Relaxed structures from a DFT study of these cases:
- the reaction O-H* + MoO2Cl2 → O-MoO2Cl* + HCl at a full inhibitor layer of butylphosphonic acid (bound by BuPO3H2 + OH* → PC4H10O3* + H2O; 3.4 per nm²), less one molecule per cell, on amorphous SiO2 with 4.1 OH per nm²
- MoO2Cl2 adsorbed on a full inhibitor layer of butylphosphonic acid (bound by BuPO3H2 + OH* → PC4H10O3* + H2O; 3.4 per nm²), less one molecule per cell, on amorphous SiO2 with 4.1 OH per nm²
- the reaction [C4H9O3P]H* + MoO2Cl2 → [C4H9O3P]MoO2Cl* + HCl at a full inhibitor layer of butylphosphonic acid (bound by BuPO3H2 + OH* → PC4H10O3* + H2O; 3.4 per nm²), less one molecule per cell, on amorphous SiO2 with 4.1 OH per nm²
- the reaction O-H* + MoO2Cl2 → O-MoO2Cl* + HCl at a full inhibitor layer of butylphosphonic acid (bound by BuPO3H2 + OH* → PC4H10O3* + H2O; 3.4 per nm²) on amorphous SiO2 with 4.1 OH per nm²
- the reaction [C4H9O3P]H* + MoO2Cl2 → [C4H9O3P]MoO2Cl* + HCl at a full inhibitor layer of butylphosphonic acid (bound by BuPO3H2 + OH* → PC4H10O3* + H2O; 3.4 per nm²) on amorphous SiO2 with 4.1 OH per nm²
- MoO2Cl2 adsorbed on a full inhibitor layer of butylphosphonic acid (bound by BuPO3H2 + OH* → PC4H10O3* + H2O; 3.4 per nm²) on amorphous SiO2 with 4.1 OH per nm²

They can include metastable forms and reference structures, such as a clean host or a free molecule. Learned potentials proposed many of the starting structures, and made any amorphous part.

A slab (C20Cl2H57MoO72P5Si29), relaxed in r2SCAN+rVV10 with the first 34 atoms held:
186
Lattice="12.0481 0 0 -0.1842 12.0409 0 0 0 30" pbc="T T F"
H 6.495 8.504 6
H 1.397 2.37 6.221
H 5.891 4.253 6.189
H 11.44 11.547 6.236
O 0.269 11.591 6.618
O 0.771 2.226 6.933
O 8.161 3.645 7.092
H 10.633 4.226 7.212
Si 6.606 3.958 7.436
Si 6.571 8.685 7.449
Si 0.771 0.764 7.654
O 7.192 10.182 7.744
H 2.94 4.14 7.884
Si 9.444 3.98 8.027
O 5.941 2.668 8.148
O 7.549 7.546 8.092
O 5.076 8.57 8.086
O 2.237 0.405 8.21
O 6.488 5.182 8.481
O 9.145 0.083 8.704
O 11.695 0.874 8.784
O 9.067 5.368 8.81
O 3.884 10.753 8.875
O 9.703 2.679 8.951
Si 7.654 6.183 8.968
Si 7.948 10.878 9.001
Si 3.326 0.06 9.346
Si 10.2 1.178 9.301
Si 4.285 9.267 9.312
O 8.806 9.659 9.647
O 2.968 8.441 9.835
O 6.863 11.426 10.101
O 5.329 9.28 10.562
O 2.308 11.819 10.685
Si 2.992 4.303 9.333
O 2.985 5.896 9.484
O 4.472 1.165 9.664
Si 5.35 2.525 9.658
O 4.363 3.749 9.985
O 1.783 3.603 10.158
O 7.303 6.472 10.511
Si 2.844 7.032 10.594
O 6.523 2.669 10.785
O 10.325 1.087 10.902
Si 9.197 9.485 11.216
O 1.41 6.817 11.326
O 10.681 10.022 11.465
O 11.728 3.252 11.574
O 4.131 7.043 11.592
Si 1.293 3.317 11.68
O 9.015 7.975 11.74
Si 7.101 11.484 11.711
O 9.047 3.161 11.788
Si 10.455 2.334 11.942
Si 4.986 8.395 11.925
O 7.903 0.881 12.039
Si 7.6 2.455 11.972
Si 7.684 7.07 11.954
Si 2.006 0.308 12.125
O 8.185 10.376 12.1
O 1.99 1.939 12.216
O 0.31 11.858 12.297
O 6.422 7.942 12.529
O 1.677 4.581 12.653
Si 11.461 10.612 12.746
Si 1.153 6.119 12.774
O 5.871 11.299 12.755
O 4.007 9.254 12.891
O 8.06 5.885 12.968
O 0.358 9.38 13.2
O 11.671 6.141 13.347
O 2.724 11.612 13.256
O 10.751 1.745 13.401
O 7.041 2.819 13.472
H 5.719 4.253 13.614
O 1.899 7.16 13.795
O 5.344 5.116 13.862
O 10.459 11.193 13.892
Si 3.347 10.285 13.956
Si 1.121 8.506 14.326
Si 5.904 11.355 14.397
Si 10.264 0.631 14.464
Si 8.531 5.591 14.483
O 9.277 4.177 14.578
O 8.708 0.961 14.682
Si 7.403 1.892 14.791
H 4.148 7.155 14.757
O 6.187 0.832 14.915
Si 11.245 6.551 14.876
O 9.623 6.753 14.946
O 2.264 9.5 14.891
O 7.114 10.415 14.927
O 4.513 10.767 14.952
O -0.06 7.952 15.298
P 5.641 5.471 15.382
H 5.631 7.836 15.437
H 9.578 4.008 15.53
O 7.221 5.735 15.453
C 4.861 7.073 15.582
O 11.103 0.967 15.811
O 11.779 5.417 15.905
H 8.676 8.139 15.864
O 7.475 2.815 16.118
O 5.205 4.434 16.334
P 7.832 10.108 16.329
O 7.929 8.528 16.353
O 9.13 10.795 16.43
H 0.931 11.189 16.733
C 4.138 7.264 16.92
H 3.696 8.267 16.909
H 11.357 10.495 16.911
O 9.973 4.107 17.044
H 3.308 6.553 16.99
H 5.15 2.822 17.241
P 11.534 0.729 17.294
P 11.17 4.956 17.333
H 10.302 7.164 17.405
H 5.728 9.823 17.362
C 0.044 11.157 17.376
H 6.286 11.495 17.396
O 0.61 1.744 17.579
P 7.179 2.417 17.633
C 6.596 10.459 17.565
O 5.644 2.08 17.657
H 0.386 2.728 17.718
O 7.957 1.208 18.026
H 5.962 7.666 18.003
H 9.354 1.03 18.08
O 0.246 4.238 18.067
H 7.235 4.736 18.076
C 10.822 6.53 18.13
C 5.025 7.117 18.154
O 10.384 0.894 18.271
H 5.296 6.064 18.27
H 11.799 6.992 18.31
Cl 3.062 3.972 18.594
C 7.466 3.842 18.66
H 0.628 9.592 18.703
H 2.46 11.306 18.74
C 0.408 10.663 18.782
H 8.535 3.856 18.873
C 7.074 10.311 19.01
H 8.051 10.791 19.122
H 8.972 6.231 19.183
H 4.035 8.658 19.311
H 7.206 9.25 19.251
C 10.006 6.498 19.419
C 4.321 7.607 19.41
H 9.716 8.627 19.403
H 11.579 10.745 19.433
C 1.6 11.368 19.419
H 1.57 0.393 19.537
H 3.408 7.037 19.596
H 5.566 3.765 19.691
H 6.016 12.018 19.747
H 5.087 10.533 19.81
C 6.629 3.783 19.943
C 6.085 10.951 19.98
Mo 1.36 4.376 20.083
H 10.383 5.729 20.1
C 10.045 7.856 20.112
O 1.014 6.023 20.16
H 6.785 5.894 20.267
H 4.954 7.517 20.296
H 11.085 8.089 20.362
H 6.837 2.853 20.483
Cl 11.589 3.11 20.704
H 2.196 9.701 20.68
C 1.957 10.764 20.771
C 6.908 4.974 20.85
H 8.138 7.709 21.137
H 7.955 4.955 21.171
H 2.818 11.268 21.214
C 9.187 7.907 21.367
C 6.483 10.755 21.435
O 2.271 4.09 21.467
H 1.123 10.857 21.47
H 7.475 11.171 21.629
H 6.511 9.695 21.697
H 4.938 5.053 21.751
H 9.243 8.885 21.848
C 5.985 5.007 22.059
H 9.512 7.157 22.093
H 5.778 11.246 22.109
H 6.107 4.11 22.67
H 6.189 5.872 22.693

A slab (C20Cl2H57MoO72P5Si29), relaxed in r2SCAN+rVV10 with the first 34 atoms held:
186
Lattice="12.0481 0 0 -0.1842 12.0409 0 0 0 30" pbc="T T F"
H 6.495 8.504 6
H 1.397 2.37 6.221
H 5.891 4.253 6.189
H 11.44 11.547 6.236
O 0.269 11.591 6.618
O 0.771 2.226 6.933
O 8.161 3.645 7.092
H 10.633 4.226 7.212
Si 6.606 3.958 7.436
Si 6.571 8.685 7.449
Si 0.771 0.764 7.654
O 7.192 10.182 7.744
H 2.94 4.14 7.884
Si 9.444 3.98 8.027
O 5.941 2.668 8.148
O 7.549 7.546 8.092
O 5.076 8.57 8.086
O 2.237 0.405 8.21
O 6.488 5.182 8.481
O 9.145 0.083 8.704
O 11.695 0.874 8.784
O 9.067 5.368 8.81
O 3.884 10.753 8.875
O 9.703 2.679 8.951
Si 7.654 6.183 8.968
Si 7.948 10.878 9.001
Si 3.326 0.06 9.346
Si 10.2 1.178 9.301
Si 4.285 9.267 9.312
O 8.806 9.659 9.647
O 2.968 8.441 9.835
O 6.863 11.426 10.101
O 5.329 9.28 10.562
O 2.308 11.819 10.685
Si 2.996 4.297 9.333
O 3.007 5.892 9.472
O 4.474 1.163 9.662
Si 5.358 2.519 9.664
O 4.362 3.74 9.991
O 1.779 3.617 10.163
O 7.311 6.472 10.513
Si 2.852 7.027 10.578
O 6.524 2.656 10.797
O 10.333 1.087 10.902
Si 9.202 9.484 11.212
O 1.406 6.812 11.286
O 10.69 10.023 11.434
O 11.726 3.246 11.595
O 4.134 7.035 11.586
Si 1.289 3.316 11.683
O 9.031 7.972 11.741
Si 7.106 11.483 11.713
O 9.046 3.154 11.793
Si 4.99 8.393 11.925
O 7.922 0.873 12.034
Si 10.45 2.322 11.959
Si 7.597 2.447 11.995
Si 7.691 7.08 11.951
Si 2.009 0.313 12.124
O 8.186 10.367 12.098
O 2.004 1.946 12.215
O 0.308 11.879 12.285
O 6.44 7.969 12.508
O 1.671 4.595 12.651
Si 1.12 6.129 12.73
Si 11.465 10.62 12.713
O 5.878 11.31 12.765
O 4.007 9.247 12.887
O 8.042 5.897 12.981
O 0.384 9.396 13.153
O 11.624 6.181 13.266
O 2.72 11.607 13.253
O 10.746 1.732 13.42
O 7.059 2.782 13.499
H 4.448 5.323 13.781
O 1.872 7.152 13.764
Si 3.344 10.279 13.95
O 10.447 11.168 13.853
O 5.145 5.916 14.088
Si 1.116 8.514 14.289
Si 5.901 11.343 14.408
Si 10.281 0.598 14.479
O 9.276 4.14 14.534
Si 8.532 5.547 14.471
O 8.724 0.927 14.71
Si 7.417 1.862 14.807
Si 11.249 6.56 14.819
O 2.265 9.481 14.878
O 7.088 10.366 14.926
O 4.507 10.753 14.95
O 6.202 0.802 14.971
O 9.634 6.683 14.982
O -0.092 7.973 15.241
H 9.727 3.885 15.407
O 7.222 5.696 15.454
P 5.652 5.571 15.551
O 11.154 0.849 15.816
O 11.939 5.466 15.78
H 8.744 8.084 15.829
O 5.142 4.254 15.994
H 3.082 6.871 15.994
O 7.519 2.776 16.143
H 5.395 7.85 16.102
H 11.423 10.332 16.207
O 7.963 8.458 16.274
P 7.849 10.035 16.29
O 9.136 10.743 16.377
O 0.99 3.445 16.571
C 5.143 6.913 16.608
O 10.466 3.641 16.728
P 11.795 4.308 16.855
C 3.646 6.83 16.931
H 0.979 10.74 16.853
H 0.939 2.492 17.019
H 5.32 3.225 17.098
C -0.092 10.714 17.077
P 11.652 0.394 17.245
H 3.429 5.856 17.383
H 3.45 8.922 17.441
H 5.759 9.813 17.396
H 5.758 6.863 17.512
O 0.767 1.24 17.646
C 6.694 10.341 17.606
H 6.483 11.414 17.579
P 7.262 2.503 17.684
Cl 3.874 0.116 17.809
O 5.667 2.529 17.76
H 7.522 4.832 17.848
H 2.087 7.931 17.904
C 3.182 7.947 17.866
H 9.546 0.669 18.012
H -0.134 8.777 17.96
O 7.834 1.233 18.17
O 10.491 0.564 18.272
H 8.951 3.951 18.347
C 11.683 9.803 18.272
C -0.054 5.119 18.437
H 0.921 5.621 18.427
C 7.864 3.991 18.461
H 11.225 5.896 18.52
H 10.614 9.824 18.501
O 3.417 3.346 18.978
C 7.249 9.968 18.982
H 7.349 8.878 19.054
H 8.255 10.385 19.095
H 1.504 10.245 19.236
C 3.732 7.812 19.28
H 4.822 7.892 19.305
Mo 3.93 1.786 19.368
H 0.593 3.343 19.489
C 0.447 10.146 19.512
H 10.925 3.654 19.61
C 11.905 4.144 19.613
H 3.463 6.842 19.709
C 7.455 4.188 19.918
H 7.813 6.31 19.861
H 3.337 8.591 19.935
H 5.324 10.205 19.914
H 0.142 11.129 19.886
H 6.365 4.251 19.997
C 6.364 10.491 20.107
H 6.393 11.584 20.091
H 0.636 8.12 20.258
O 5.281 1.866 20.368
H 9.178 5.367 20.428
H 7.755 3.32 20.513
C 8.087 5.453 20.491
C 0.29 9.099 20.605
Cl 2.34 1.023 20.778
C 0.082 4.844 20.948
H 11.291 8.993 20.899
H 1.099 5.253 20.969
H 11.455 5.706 21.025
H 6.73 8.88 21.512
H 0.863 9.357 21.497
C 6.797 9.971 21.469
H 7.832 10.248 21.683
C 7.672 5.719 21.93
H 6.591 5.853 22.006
H 0.547 3.059 22.084
H 10.895 3.524 22.141
C 11.916 3.913 22.133
H 8.15 6.617 22.325
H 6.173 10.376 22.268
H 7.946 4.882 22.576
H 0.04 4.425 23.081

A slab (C20Cl2H57MoO72P5Si29), relaxed in r2SCAN+rVV10 with the first 34 atoms held:
186
Lattice="12.0481 0 0 -0.1842 12.0409 0 0 0 30" pbc="T T F"
H 6.495 8.504 6
H 1.397 2.37 6.221
H 5.891 4.253 6.189
H 11.44 11.547 6.236
O 0.269 11.591 6.618
O 0.771 2.226 6.933
O 8.161 3.645 7.092
H 10.633 4.226 7.212
Si 6.606 3.958 7.436
Si 6.571 8.685 7.449
Si 0.771 0.764 7.654
O 7.192 10.182 7.744
H 2.94 4.14 7.884
Si 9.444 3.98 8.027
O 5.941 2.668 8.148
O 7.549 7.546 8.092
O 5.076 8.57 8.086
O 2.237 0.405 8.21
O 6.488 5.182 8.481
O 9.145 0.083 8.704
O 11.695 0.874 8.784
O 9.067 5.368 8.81
O 3.884 10.753 8.875
O 9.703 2.679 8.951
Si 7.654 6.183 8.968
Si 7.948 10.878 9.001
Si 3.326 0.06 9.346
Si 10.2 1.178 9.301
Si 4.285 9.267 9.312
O 8.806 9.659 9.647
O 2.968 8.441 9.835
O 6.863 11.426 10.101
O 5.329 9.28 10.562
O 2.308 11.819 10.685
Si 2.993 4.302 9.334
O 2.985 5.896 9.485
O 4.472 1.165 9.664
Si 5.351 2.525 9.658
O 4.365 3.75 9.986
O 1.786 3.602 10.159
O 7.301 6.475 10.509
Si 2.845 7.032 10.594
O 6.527 2.665 10.781
O 10.326 1.085 10.902
Si 9.199 9.485 11.215
O 1.412 6.817 11.329
O 10.684 10.021 11.463
O 11.731 3.249 11.575
O 4.133 7.043 11.591
Si 1.296 3.316 11.682
O 9.015 7.974 11.738
Si 7.102 11.482 11.711
O 9.05 3.158 11.785
Si 10.459 2.33 11.944
Si 4.986 8.396 11.926
O 7.902 0.879 12.047
Si 7.603 2.454 11.969
Si 7.683 7.072 11.952
Si 2.007 0.307 12.127
O 8.187 10.375 12.1
O 1.994 1.938 12.217
O 0.311 11.859 12.3
O 6.424 7.945 12.529
O 1.679 4.581 12.655
Si 11.459 10.612 12.747
Si 1.154 6.119 12.777
O 5.871 11.291 12.753
O 4.006 9.252 12.893
O 8.056 5.881 12.96
O 0.358 9.382 13.202
O 2.727 11.611 13.256
O 10.755 1.742 13.404
O 11.673 6.138 13.35
O 7.041 2.825 13.466
H 5.711 4.28 13.583
O 5.343 5.144 13.836
O 1.898 7.162 13.799
O 10.449 11.191 13.887
Si 3.348 10.285 13.959
Si 1.119 8.509 14.33
Si 5.907 11.355 14.395
Si 10.269 0.63 14.47
Si 8.527 5.589 14.475
O 9.275 4.176 14.572
O 8.718 0.978 14.701
Si 7.404 1.898 14.786
H 4.126 7.17 14.783
O 6.19 0.835 14.902
Si 11.239 6.555 14.876
O 9.616 6.756 14.932
O 2.264 9.501 14.895
O 7.124 10.425 14.929
O 4.518 10.765 14.952
O -0.065 7.955 15.297
P 5.634 5.482 15.36
O 7.216 5.729 15.445
H 5.641 7.844 15.397
H 9.572 4.005 15.527
C 4.871 7.089 15.578
O 11.129 0.935 15.811
H 8.684 8.152 15.839
O 11.758 5.427 15.918
O 7.451 2.828 16.111
O 5.178 4.439 16.296
O 7.941 8.533 16.341
P 7.833 10.112 16.334
O 9.125 10.808 16.455
C 4.207 7.288 16.946
H 0.895 11.218 16.933
O 9.959 4.091 17.035
H 3.354 6.607 17.037
H 3.798 8.306 16.963
H 5.117 2.869 17.188
H 11.353 10.489 17.231
P 11.487 0.792 17.325
P 11.128 4.972 17.338
H 10.176 7.147 17.377
H 5.732 9.783 17.364
H 6.249 11.468 17.385
O 0.566 1.805 17.602
O 5.585 2.116 17.621
P 7.125 2.42 17.615
C 6.583 10.442 17.565
C 0.011 11.247 17.58
H 0.348 2.785 17.762
H 9.261 1.081 18.049
O 7.877 1.189 18
H 6.078 7.614 17.976
O 0.202 4.29 18.108
H 7.212 4.729 18.104
C 10.728 6.546 18.107
C 5.131 7.088 18.145
O 10.306 1.036 18.243
H 5.373 6.025 18.226
H 11.69 7.042 18.265
Cl 3.038 4.039 18.584
H 2.149 9.843 18.631
C 7.443 3.819 18.664
H 8.517 3.82 18.858
H 0.688 8.903 18.863
C 7.062 10.321 19.013
C 0.405 11.03 19.045
H 8.038 10.806 19.114
H 8.897 6.235 19.191
C 1.24 9.77 19.241
H 7.198 9.265 19.272
C 9.934 6.507 19.41
C 4.481 7.561 19.435
H 4.226 8.622 19.379
H 9.651 8.639 19.403
H 0.97 11.895 19.409
H 3.555 7.014 19.626
H 5.561 3.748 19.728
H 11.547 10.97 19.655
H 6.001 12.037 19.721
H 5.079 10.552 19.824
C 6.629 3.735 19.96
C 6.077 10.976 19.976
Mo 1.372 4.54 20.08
H 10.325 5.738 20.082
O 0.993 6.182 20.057
C 9.978 7.863 20.107
H 5.134 7.422 20.299
H 6.829 5.83 20.352
H 11.02 8.089 20.355
H 6.826 2.783 20.465
C 1.606 9.556 20.702
Cl 11.659 3.255 20.812
H 2.15 8.623 20.846
C 6.954 4.889 20.9
H 8.074 7.724 21.139
H 2.225 10.376 21.074
H 8.01 4.842 21.188
H 0.709 9.514 21.325
C 9.127 7.91 21.366
C 6.488 10.813 21.431
O 2.32 4.374 21.459
H 7.479 11.24 21.607
H 6.528 9.759 21.716
H 5.012 4.964 21.863
H 9.193 8.883 21.857
C 6.067 4.895 22.137
H 9.447 7.15 22.083
H 5.787 11.314 22.101
H 6.197 3.978 22.716
H 6.303 5.736 22.791

A slab (C20H57O70P5Si29), relaxed in r2SCAN+rVV10 with the first 34 atoms held:
181
Lattice="12.0481 0 0 -0.1842 12.0409 0 0 0 30" pbc="T T F"
H 6.495 8.504 6
H 1.397 2.37 6.221
H 5.891 4.253 6.189
H 11.44 11.547 6.236
O 0.269 11.591 6.618
O 0.771 2.226 6.933
O 8.161 3.645 7.092
H 10.633 4.226 7.212
Si 6.606 3.958 7.436
Si 6.571 8.685 7.449
Si 0.771 0.764 7.654
O 7.192 10.182 7.744
H 2.94 4.14 7.884
Si 9.444 3.98 8.027
O 5.941 2.668 8.148
O 7.549 7.546 8.092
O 5.076 8.57 8.086
O 2.237 0.405 8.21
O 6.488 5.182 8.481
O 9.145 0.083 8.704
O 11.695 0.874 8.784
O 9.067 5.368 8.81
O 3.884 10.753 8.875
O 9.703 2.679 8.951
Si 7.654 6.183 8.968
Si 7.948 10.878 9.001
Si 3.326 0.06 9.346
Si 10.2 1.178 9.301
Si 4.285 9.267 9.312
O 8.806 9.659 9.647
O 2.968 8.441 9.835
O 6.863 11.426 10.101
O 5.329 9.28 10.562
O 2.308 11.819 10.685
Si 2.995 4.303 9.333
O 2.996 5.897 9.479
O 4.473 1.164 9.663
Si 5.351 2.523 9.658
O 4.364 3.746 9.986
O 1.783 3.612 10.16
O 7.304 6.47 10.513
Si 2.847 7.03 10.589
O 6.526 2.662 10.783
O 10.319 1.082 10.902
Si 9.197 9.484 11.216
O 1.409 6.818 11.311
O 10.68 10.024 11.462
O 11.724 3.243 11.566
O 4.13 7.043 11.592
Si 1.288 3.319 11.679
O 9.014 7.973 11.741
Si 7.099 11.48 11.711
O 9.046 3.156 11.789
Si 10.454 2.325 11.947
Si 4.984 8.397 11.925
Si 7.6 2.449 11.972
Si 7.683 7.07 11.955
Si 2.003 0.312 12.124
O 7.899 0.875 12.051
O 8.181 10.37 12.099
O 1.994 1.943 12.212
O 0.305 11.87 12.289
O 6.42 7.941 12.529
O 1.654 4.588 12.654
Si 11.453 10.625 12.743
Si 1.135 6.127 12.758
O 5.866 11.288 12.751
O 4.001 9.253 12.89
O 8.055 5.886 12.975
O 0.36 9.398 13.193
O 11.642 6.173 13.305
O 2.719 11.612 13.255
O 10.749 1.747 13.408
O 7.038 2.82 13.469
H 5.729 4.248 13.604
O 5.34 5.109 13.843
O 1.878 7.163 13.788
O 10.445 11.201 13.882
Si 3.342 10.286 13.956
Si 1.11 8.517 14.319
Si 5.902 11.349 14.393
Si 10.278 0.637 14.488
Si 8.518 5.586 14.491
O 9.266 4.174 14.592
O 8.72 0.982 14.71
H 4.132 7.182 14.733
Si 7.402 1.892 14.791
Si 11.231 6.566 14.841
O 6.19 0.826 14.905
O 2.262 9.496 14.891
O 7.115 10.411 14.924
O 9.611 6.748 14.954
O 4.513 10.761 14.95
O -0.083 7.965 15.28
P 5.618 5.486 15.357
H 5.638 7.854 15.373
H 9.586 4.007 15.534
O 7.2 5.719 15.455
C 4.864 7.101 15.541
O 11.135 0.938 15.818
O 11.801 5.419 15.834
H 8.701 8.133 15.846
O 7.421 2.831 16.108
O 5.132 4.484 16.325
O 7.945 8.518 16.326
P 7.845 10.098 16.316
O 9.139 10.79 16.424
C 4.176 7.298 16.896
H 3.751 8.308 16.906
H 0.901 11.164 16.896
H 3.334 6.602 16.976
O 10.035 4.128 17.062
H 5.101 2.963 17.165
H 11.34 10.5 17.25
P 11.588 0.831 17.324
P 11.276 4.928 17.277
H 5.752 9.798 17.38
H 6.325 11.469 17.443
H 10.504 7.168 17.529
O 0.611 1.832 17.593
O 5.531 2.199 17.626
P 7.085 2.432 17.617
C 6.627 10.426 17.575
C 0.033 11.239 17.562
H 0.479 3.151 17.792
H 9.399 1.023 18.013
O 7.811 1.205 18.025
O 0.403 4.222 17.951
H 7.293 4.761 18.01
H 5.997 7.713 17.975
C 5.089 7.117 18.106
H 5.408 6.074 18.156
C 11.045 6.466 18.175
O 10.373 1.022 18.262
H 0.001 6.881 18.315
C 7.441 3.865 18.618
H 2.212 9.873 18.618
H 8.504 3.811 18.856
H 0.761 8.924 18.868
C 7.156 10.24 18.997
C 0.46 11.047 19.02
H 8.12 10.749 19.09
H 7.333 9.176 19.194
C 1.307 9.801 19.233
H 9.285 6.033 19.327
C 4.385 7.499 19.397
H 4.036 8.533 19.359
H 1.027 11.923 19.352
C 10.313 6.356 19.509
H 5.521 4.007 19.599
H 3.51 6.863 19.564
H 9.93 8.471 19.566
H 11.615 10.996 19.65
H 6.086 11.882 19.846
C 6.574 3.9 19.879
H 5.196 10.371 19.878
C 6.189 10.808 20.029
H 10.78 5.589 20.136
H 6.937 5.979 20.242
C 10.312 7.695 20.242
H 5.04 7.402 20.265
H 6.652 2.947 20.415
H 11.347 7.972 20.468
C 1.679 9.62 20.698
C 6.974 5.039 20.806
H 2.226 8.693 20.872
H 2.304 10.448 21.043
H 8.017 4.91 21.11
H 8.44 7.484 21.316
H 0.785 9.604 21.326
C 9.494 7.683 21.524
C 6.651 10.557 21.456
H 7.636 10.996 21.63
H 6.726 9.486 21.662
H 5.038 5.283 21.75
C 6.083 5.137 22.035
H 9.553 8.643 22.041
H 9.847 6.91 22.211
H 5.96 10.987 22.182
H 6.138 4.224 22.631
H 6.375 5.971 22.676

A slab (C20H57O70P5Si29), relaxed in r2SCAN+rVV10 with the first 34 atoms held:
181
Lattice="12.0481 0 0 -0.1842 12.0409 0 0 0 30" pbc="T T F"
H 6.495 8.504 6
H 1.397 2.37 6.221
H 5.891 4.253 6.189
H 11.44 11.547 6.236
O 0.269 11.591 6.618
O 0.771 2.226 6.933
O 8.161 3.645 7.092
H 10.633 4.226 7.212
Si 6.606 3.958 7.436
Si 6.571 8.685 7.449
Si 0.771 0.764 7.654
O 7.192 10.182 7.744
H 2.94 4.14 7.884
Si 9.444 3.98 8.027
O 5.941 2.668 8.148
O 7.549 7.546 8.092
O 5.076 8.57 8.086
O 2.237 0.405 8.21
O 6.488 5.182 8.481
O 9.145 0.083 8.704
O 11.695 0.874 8.784
O 9.067 5.368 8.81
O 3.884 10.753 8.875
O 9.703 2.679 8.951
Si 7.654 6.183 8.968
Si 7.948 10.878 9.001
Si 3.326 0.06 9.346
Si 10.2 1.178 9.301
Si 4.285 9.267 9.312
O 8.806 9.659 9.647
O 2.968 8.441 9.835
O 6.863 11.426 10.101
O 5.329 9.28 10.562
O 2.308 11.819 10.685
Si 2.994 4.303 9.332
O 2.999 5.897 9.476
O 4.473 1.163 9.662
Si 5.35 2.523 9.658
O 4.362 3.745 9.986
O 1.78 3.614 10.157
O 7.307 6.467 10.515
Si 2.848 7.029 10.586
O 6.522 2.664 10.786
O 10.317 1.083 10.902
Si 9.189 9.484 11.218
O 1.407 6.817 11.303
O 10.671 10.027 11.468
O 11.719 3.246 11.561
O 4.129 7.042 11.592
Si 1.283 3.32 11.676
O 9.01 7.973 11.745
Si 7.094 11.484 11.711
O 9.042 3.159 11.791
Si 10.45 2.328 11.945
Si 4.983 8.395 11.924
O 7.9 0.877 12.047
Si 7.596 2.451 11.976
Si 7.681 7.066 11.959
Si 1.999 0.313 12.122
O 8.17 10.368 12.101
O 1.987 1.944 12.21
O 0.303 11.867 12.285
O 6.416 7.936 12.53
O 1.648 4.588 12.651
Si 1.13 6.129 12.749
Si 11.451 10.625 12.746
O 5.856 11.304 12.747
O 4.002 9.255 12.886
O 8.05 5.885 12.984
O 0.352 9.393 13.195
O 11.635 6.183 13.289
O 2.713 11.612 13.254
O 10.748 1.752 13.406
O 7.036 2.817 13.476
H 5.732 4.218 13.661
O 1.876 7.16 13.78
O 5.327 5.071 13.903
O 10.455 11.207 13.891
Si 3.339 10.286 13.952
Si 1.108 8.511 14.316
Si 5.893 11.357 14.389
Si 10.277 0.643 14.488
Si 8.515 5.585 14.5
O 9.261 4.171 14.602
O 8.714 0.972 14.697
H 4.196 7.186 14.697
Si 7.402 1.888 14.798
Si 11.234 6.558 14.832
O 6.184 0.829 14.915
O 2.259 9.493 14.883
O 7.105 10.414 14.906
O 4.505 10.767 14.948
O 9.616 6.74 14.962
O -0.078 7.952 15.283
P 5.622 5.473 15.408
H 9.596 3.995 15.536
O 7.204 5.729 15.469
H 5.615 7.844 15.521
C 4.837 7.078 15.576
O 11.116 0.977 15.822
O 11.818 5.39 15.792
H 8.693 8.123 15.836
O 7.438 2.82 16.118
O 7.927 8.511 16.296
P 7.842 10.092 16.29
O 5.174 4.478 16.401
O 9.142 10.772 16.39
H 0.921 11.098 16.58
H 3.213 6.453 16.85
H 3.493 8.19 16.808
C 3.997 7.218 16.851
H 11.332 10.478 16.871
O 10.105 4.066 17.06
H 5.135 2.894 17.248
P 11.353 4.863 17.242
P 11.662 0.73 17.283
H 5.738 9.837 17.33
C 0.079 11.104 17.281
H 6.381 11.476 17.498
O 0.686 1.72 17.585
P 7.153 2.429 17.642
H 10.495 7.044 17.61
C 6.638 10.416 17.562
O 5.604 2.148 17.689
H 0.566 3.07 17.723
O 0.511 4.139 17.843
H 9.522 0.937 18.047
O 7.918 1.227 18.048
H 7.353 4.771 17.976
H 5.602 7.854 18.141
H 5.253 6.137 18.219
C 11.162 6.384 18.177
H 0.099 6.865 18.185
C 4.786 7.123 18.152
O 10.486 0.813 18.289
H 2.653 10.846 18.486
C 7.484 3.893 18.612
H 0.611 9.505 18.603
C 0.524 10.596 18.658
H 8.541 3.841 18.877
H 7.439 9.042 19.026
C 7.162 10.101 18.962
H 2.006 0.227 19.076
H 8.072 10.682 19.141
C 1.846 11.178 19.151
H 3.378 8.315 19.288
H 3.128 6.573 19.433
C 3.892 7.353 19.361
H 11.781 10.797 19.388
H 5.547 4.087 19.546
H 9.621 5.803 19.56
C 10.628 6.228 19.599
H 10.014 8.285 19.719
H 5.19 9.906 19.794
C 6.59 3.97 19.853
C 6.126 10.425 20.03
H 5.903 11.497 19.988
H 11.252 5.521 20.156
H 6.972 6.058 20.194
H 4.462 7.353 20.293
C 10.588 7.571 20.322
H 6.641 3.029 20.412
H 11.606 7.974 20.381
C 2.143 10.765 20.586
H 2.158 9.677 20.696
C 6.987 5.122 20.767
H 3.11 11.146 20.92
H 8.022 4.979 21.094
H 1.378 11.153 21.262
C 6.591 10.034 21.425
H 6.792 8.961 21.482
H 5.038 5.391 21.678
H 8.953 7.138 21.68
C 9.989 7.479 21.719
H 7.514 10.556 21.691
C 6.077 5.242 21.981
H 10.001 8.449 22.219
H 5.842 10.274 22.181
H 10.548 6.775 22.34
H 6.116 4.335 22.589
H 6.365 6.081 22.617
